Relaxed surfaces of Ta2C8Hf12Ga4Bi4Cd (P2/m)

Miller indices refer to the conventional cell with roughly a = 5.7 Å, b = 3.3 Å, c = 29.5 Å, beta = 90.1°. A slab's termination, or an adsorbate's site, needn't be the most stable one. Unless it was free, the lattice is the bulk crystal's, which may come from another functional.

A (001) slab (4 Bi, 8 C, 1 Cd, 4 Ga, 12 Hf and 2 Ta atoms), relaxed in r2SCAN+rVV10 with the first 22 atoms held:
31
Lattice="3.2887 0 0 0 5.7058 0 0 0 41.7987" pbc="T T F"
Hf 0 1.902 12.506
Hf 1.644 4.757 12.503
Ga 1.644 2.856 14.691
Ga 0 5.705 14.69
Hf 0 1.903 16.901
Hf 1.644 4.756 16.902
C 1.644 0.951 18.068
C 0 3.804 18.069
Ta 0 0 19.343
Ta 1.644 2.853 19.343
C 0 1.902 20.617
C 1.644 4.755 20.617
Hf 1.644 0.95 21.784
Hf 0 3.803 21.785
Ga 0 0.001 23.995
Ga 1.644 2.849 23.995
Hf 1.644 0.949 26.182
Hf 0 3.804 26.18
C 0 1.901 27.437
C 1.644 4.754 27.438
Hf 1.644 2.852 28.649
Hf 0 0 28.658
Bi 0 1.904 7.51
Bi 1.644 4.757 7.51
Hf 0 0.002 10.032
Hf 1.644 2.855 10.033
C 1.644 0.952 11.247
C 0 3.805 11.247
Bi 1.644 0.951 31.176
Bi 0 3.791 31.18
Cd 0 5.395 34.291

A (001) slab (8 Bi, 16 C, 2 Cd, 8 Ga, 24 Hf and 4 Ta atoms), relaxed in r2SCAN+rVV10:
62
Lattice="3.2887 0 0 0 11.4115 0 0 0 44.912" pbc="T T F"
Cd 0 0.313 7.525
Bi 0 1.912 10.624
Bi 1.644 4.76 10.624
Bi 0 7.608 10.622
Bi 1.644 10.453 10.627
Hf 0 0 13.145
Hf 1.644 2.853 13.149
Hf 0 5.704 13.145
Hf 1.644 8.556 13.147
C 1.644 0.95 14.361
C 0 3.802 14.362
C 1.644 6.656 14.361
C 0 9.509 14.361
Hf 0 1.901 15.62
Hf 1.644 4.755 15.618
Hf 0 7.607 15.618
Hf 1.644 10.461 15.617
Ga 1.644 2.855 17.803
Ga 0 5.706 17.803
Ga 1.644 8.561 17.803
Ga 0 11.41 17.803
Hf 0 1.902 20.014
Hf 1.644 4.755 20.014
Hf 0 7.608 20.014
Hf 1.644 10.461 20.014
C 1.644 0.951 21.181
C 0 3.804 21.182
C 1.644 6.657 21.182
C 0 9.509 21.182
Ta 0 0 22.456
Ta 1.644 2.853 22.456
Ta 0 5.706 22.456
Ta 1.644 8.559 22.456
C 0 1.902 23.73
C 1.644 4.755 23.731
C 0 7.608 23.73
C 1.644 10.46 23.73
Hf 1.644 0.95 24.898
Hf 0 3.803 24.898
Hf 1.644 6.656 24.898
Hf 0 9.509 24.898
Ga 0 0 27.109
Ga 1.644 2.85 27.109
Ga 0 5.707 27.109
Ga 1.644 8.557 27.109
Hf 1.644 0.951 29.294
Hf 0 3.805 29.292
Hf 1.644 6.657 29.295
Hf 0 9.51 29.294
C 0 1.903 30.55
C 1.644 4.755 30.551
C 0 7.608 30.551
C 1.644 10.461 30.551
Hf 0 0.002 31.767
Hf 1.644 2.853 31.763
Hf 0 5.706 31.767
Hf 1.644 8.562 31.765
Bi 1.644 0.946 34.288
Bi 0 3.793 34.288
Bi 1.644 6.664 34.285
Bi 0 9.509 34.29
Cd 0 5.393 37.387

A (100) slab (8 Bi, 16 C, 2 Cd, 8 Ga, 24 Hf and 4 Ta atoms), relaxed in r2SCAN+rVV10 with the first 31 atoms held:
62
Lattice="3.2887 0 0 0 29.9196 0 0 0 29.0535" pbc="T T F"
Bi 0 11.883 11.897
Hf 0 6.878 11.998
Hf 0 2.484 12.098
C 0 28.689 12.181
C 0 21.871 12.334
Hf 1.644 9.368 12.894
Ga 1.644 4.715 13.002
Ta 1.644 0.064 13.103
Ga 1.644 25.333 13.204
Hf 1.644 20.68 13.312
C 0 8.178 13.872
C 0 1.359 14.025
Hf 0 27.564 14.108
Hf 0 23.17 14.208
Bi 0 18.165 14.309
Bi 1.644 11.946 14.736
Hf 1.644 6.945 14.853
Hf 1.644 2.548 14.95
C 1.644 28.753 15.033
C 1.644 21.933 15.186
Hf 0 9.442 15.745
Ga 0 4.78 15.849
Ta 0 0.129 15.955
Cd 0 15.088 15.955
Ga 0 25.397 16.061
Hf 0 20.735 16.165
C 1.644 8.244 16.724
C 1.644 1.424 16.878
Hf 1.644 27.629 16.96
Hf 1.644 23.232 17.058
Bi 1.644 18.231 17.174
Bi 1.644 9.91 7.55
Ga 1.644 25.309 7.958
Hf 0 23.062 8.614
Hf 0 27.561 8.579
Cd 0 12.291 8.743
C 1.644 21.845 9.447
C 1.644 28.781 9.384
Hf 0 9.277 10.126
Ga 0 25.278 10.348
Hf 0 20.657 10.474
Ta 0 29.89 10.462
C 1.644 8.068 10.987
C 1.644 1.336 11.174
Bi 1.644 18.172 11.178
Hf 1.644 27.427 11.288
Hf 1.644 23.139 11.388
Hf 0 6.978 17.672
Hf 0 2.689 17.767
Bi 0 11.958 17.891
C 0 28.777 17.885
C 0 22.04 18.063
Ta 1.644 0.224 18.597
Hf 1.644 9.466 18.583
Ga 1.644 4.838 18.707
Hf 1.644 20.818 18.917
C 0 8.278 19.605
C 0 1.336 19.673
Hf 1.644 7.055 20.442
Hf 1.644 2.559 20.477
Bi 0 19.129 20.829
Ga 0 4.812 21.097

A (10-1) slab (8 Bi, 16 C, 2 Cd, 8 Ga, 24 Hf and 4 Ta atoms), relaxed in r2SCAN+rVV10 with the first 37 atoms held:
62
Lattice="3.2887 0 0 0 30.3323 0 0 0 30.6126" pbc="T T F"
Bi 1.644 10.889 12.114
C 1.644 0.152 12.238
Hf 1.644 19.735 12.357
Hf 0 8.24 12.634
C 0 27.814 12.753
Bi 0 17.078 12.864
Ga 1.644 24.326 13.127
Hf 0 1.146 13.37
C 1.644 6.879 13.37
Hf 0 22.013 13.706
Cd 0 13.746 13.902
Ta 1.644 28.913 13.902
Hf 0 5.48 14.098
C 1.644 20.614 14.434
Hf 0 26.347 14.434
Ga 1.644 3.167 14.677
Bi 0 10.415 14.94
C 0 30.011 15.051
Hf 0 19.253 15.17
Hf 1.644 7.757 15.447
C 1.644 27.34 15.566
Bi 1.644 16.604 15.69
Ga 0 23.851 15.945
Hf 1.644 0.672 16.183
C 0 6.404 16.183
Hf 1.644 21.537 16.516
Ta 0 28.439 16.715
Hf 1.644 5.009 16.914
C 0 20.142 17.248
Hf 1.644 25.874 17.247
Ga 0 2.695 17.486
Bi 1.644 9.943 17.74
C 1.644 29.538 17.865
Hf 1.644 18.789 17.984
Hf 0 7.294 18.261
C 0 26.867 18.379
Bi 0 16.132 18.49
Ga 1.644 25.294 7.955
Hf 0 22.975 8.179
C 1.644 21.632 8.779
Hf 0 27.378 8.994
Hf 0 20.273 9.56
Bi 1.644 17.707 9.777
C 1.644 28.417 10.015
Ga 0 24.816 10.3
Hf 1.644 22.524 10.935
Ta 0 29.305 11.287
C 0 21.105 11.621
Hf 1.644 26.737 11.639
Hf 0 0.284 18.978
C 1.644 5.922 19
Ta 1.644 28.049 19.331
Cd 0 12.689 19.641
Hf 0 4.5 19.681
Ga 1.644 2.209 20.314
C 0 28.937 20.602
Bi 0 9.326 20.859
Hf 1.644 6.756 21.059
Hf 1.644 29.979 21.622
C 0 5.398 21.834
Hf 1.644 4.054 22.435
Ga 0 1.735 22.657
